Relaxed structures: TiRu2Ge

Shear strain was applied to TiRu2Ge between [110] and [001]. The strain is the decrease of the right angle between them, in hundredths of a radian. Only the atoms relaxed in the strained cells.

TiRu2Ge (Fm-3m), relaxed in optB88-vdW (VASP):
{"group": "Fm-3m", "cell": {"a": 6.089}, "sites": [["Ge", "4b", 0, 0, 0.5], ["Ru", "8c", 0.25, 0.25, 0.25], ["Ti", "4a", 0, 0, 0]]}

TiRu2Ge (Fm-3m), relaxed in OFR2 (VASP):
{"group": "Fm-3m", "cell": {"a": 6.024}, "sites": [["Ge", "4b", 0, 0, 0.5], ["Ru", "8c", 0.25, 0.25, 0.25], ["Ti", "4a", 0, 0, 0]]}

TiRu2Ge (Fm-3m), relaxed in HSE06 (our DFT code):
{"group": "Fm-3m", "cell": {"a": 6.014}, "sites": [["Ge", "4b", 0, 0, 0.5], ["Ru", "8c", 0.25, 0.25, 0.25], ["Ti", "4a", 0, 0, 0]]}

TiRu2Ge (Fm-3m), relaxed in rev-vdW-DF2 (CP2K):
{"group": "Fm-3m", "cell": {"a": 6.074}, "sites": [["Ge", "4b", 0, 0, 0.5], ["Ru", "8c", 0.25, 0.25, 0.25], ["Ti", "4a", 0, 0, 0]]}

TiRu2Ge (Fm-3m), +1.8% shear strain between [110] and [001], relaxed in r2SCAN (our DFT code):
{"group": "C2/m", "cell": {"a": 7.334, "b": 4.27, "c": 4.27, "beta": 124.58}, "sites": [["Ge", "2d", 0, 0.5, 0.5], ["Ru", "4i", 0.25, 0.5, 0.2503], ["Ti", "2a", 0, 0, 0]]}

TiRu2Ge (Fm-3m), +1.8% shear strain between [110] and [001], relaxed in PBEsol (our DFT code):
{"group": "C2/m", "cell": {"a": 7.302, "b": 4.252, "c": 4.252, "beta": 124.58}, "sites": [["Ge", "2d", 0, 0.5, 0.5], ["Ru", "4i", 0.25, 0.5, 0.2503], ["Ti", "2a", 0, 0, 0]]}

TiRu2Ge (Fm-3m), +1.8% shear strain between [110] and [001], relaxed in optB88-vdW (VASP):
{"group": "C2/m", "cell": {"a": 7.394, "b": 4.306, "c": 4.306, "beta": 124.58}, "sites": [["Ge", "2d", 0, 0.5, 0.5], ["Ru", "4i", 0.25, 0.5, 0.2502], ["Ti", "2a", 0, 0, 0]]}

TiRu2Ge (Fm-3m), +1.8% shear strain between [110] and [001], relaxed in OFR2 (VASP):
{"group": "C2/m", "cell": {"a": 7.315, "b": 4.26, "c": 4.26, "beta": 124.58}, "sites": [["Ge", "2d", 0, 0.5, 0.5], ["Ru", "4i", 0.25, 0.5, 0.2503], ["Ti", "2a", 0, 0, 0]]}

TiRu2Ge (Fm-3m), +1.8% shear strain between [110] and [001], relaxed in HSE06 (our DFT code):
{"group": "C2/m", "cell": {"a": 7.303, "b": 4.252, "c": 4.253, "beta": 124.58}, "sites": [["Ge", "2d", 0, 0.5, 0.5], ["Ru", "4i", 0.25, 0.5, 0.2502], ["Ti", "2a", 0, 0, 0]]}

TiRu2Ge (Fm-3m), +3.6% shear strain between [110] and [001], relaxed in r2SCAN (our DFT code):
{"group": "C2/m", "cell": {"a": 7.271, "b": 4.27, "c": 4.271, "beta": 123.88}, "sites": [["Ge", "2d", 0, 0.5, 0.5], ["Ru", "4i", 0.25, 0.5, 0.2505], ["Ti", "2a", 0, 0, 0]]}

TiRu2Ge (Fm-3m), +3.6% shear strain between [110] and [001], relaxed in PBEsol (our DFT code):
{"group": "C2/m", "cell": {"a": 7.239, "b": 4.252, "c": 4.252, "beta": 123.88}, "sites": [["Ge", "2d", 0, 0.5, 0.5], ["Ru", "4i", 0.25, 0.5, 0.2506], ["Ti", "2a", 0, 0, 0]]}

TiRu2Ge (Fm-3m), +3.6% shear strain between [110] and [001], relaxed in optB88-vdW (VASP):
{"group": "C2/m", "cell": {"a": 7.331, "b": 4.306, "c": 4.306, "beta": 123.88}, "sites": [["Ge", "2d", 0, 0.5, 0.5], ["Ru", "4i", 0.25, 0.5, 0.2504], ["Ti", "2a", 0, 0, 0]]}

TiRu2Ge (Fm-3m), +3.6% shear strain between [110] and [001], relaxed in OFR2 (VASP):
{"group": "C2/m", "cell": {"a": 7.253, "b": 4.26, "c": 4.26, "beta": 123.88}, "sites": [["Ge", "2d", 0, 0.5, 0.5], ["Ru", "4i", 0.25, 0.5, 0.2506], ["Ti", "2a", 0, 0, 0]]}

TiRu2Ge (Fm-3m), +3.6% shear strain between [110] and [001], relaxed in HSE06 (our DFT code):
{"group": "C2/m", "cell": {"a": 7.241, "b": 4.252, "c": 4.253, "beta": 123.88}, "sites": [["Ge", "2d", 0, 0.5, 0.5], ["Ru", "4i", 0.25, 0.5, 0.2504], ["Ti", "2a", 0, 0, 0]]}

TiRu2Ge (Fm-3m), +5.4% shear strain between [110] and [001], relaxed in r2SCAN (our DFT code):
{"group": "C2/m", "cell": {"a": 7.208, "b": 4.27, "c": 4.272, "beta": 123.19}, "sites": [["Ge", "2d", 0, 0.5, 0.5], ["Ru", "4i", 0.25, 0.5, 0.2507], ["Ti", "2a", 0, 0, 0]]}

TiRu2Ge (Fm-3m), +5.4% shear strain between [110] and [001], relaxed in PBEsol (our DFT code):
{"group": "C2/m", "cell": {"a": 7.177, "b": 4.252, "c": 4.253, "beta": 123.19}, "sites": [["Ge", "2d", 0, 0.5, 0.5], ["Ru", "4i", 0.25, 0.5, 0.2508], ["Ti", "2a", 0, 0, 0]]}

TiRu2Ge (Fm-3m), +5.4% shear strain between [110] and [001], relaxed in optB88-vdW (VASP):
{"group": "C2/m", "cell": {"a": 7.268, "b": 4.306, "c": 4.307, "beta": 123.19}, "sites": [["Ge", "2d", 0, 0.5, 0.5], ["Ru", "4i", 0.2499, 0.5, 0.2505], ["Ti", "2a", 0, 0, 0]]}

TiRu2Ge (Fm-3m), +5.4% shear strain between [110] and [001], relaxed in OFR2 (VASP):
{"group": "C2/m", "cell": {"a": 7.19, "b": 4.26, "c": 4.261, "beta": 123.19}, "sites": [["Ge", "2d", 0, 0.5, 0.5], ["Ru", "4i", 0.25, 0.5, 0.2508], ["Ti", "2a", 0, 0, 0]]}

TiRu2Ge (Fm-3m), +5.4% shear strain between [110] and [001], relaxed in HSE06 (our DFT code):
{"group": "C2/m", "cell": {"a": 7.178, "b": 4.252, "c": 4.254, "beta": 123.19}, "sites": [["Ge", "2d", 0, 0.5, 0.5], ["Ru", "4i", 0.2499, 0.5, 0.2506], ["Ti", "2a", 0, 0, 0]]}

TiRu2Ge (Fm-3m), +5.4% shear strain between [110] and [001], relaxed in rev-vdW-DF2 (CP2K):
{"group": "C2/m", "cell": {"a": 7.25, "b": 4.295, "c": 4.297, "beta": 123.19}, "sites": [["Ge", "2d", 0, 0.5, 0.5], ["Ru", "4i", 0.25, 0.5, 0.2507], ["Ti", "2a", 0, 0, 0]]}
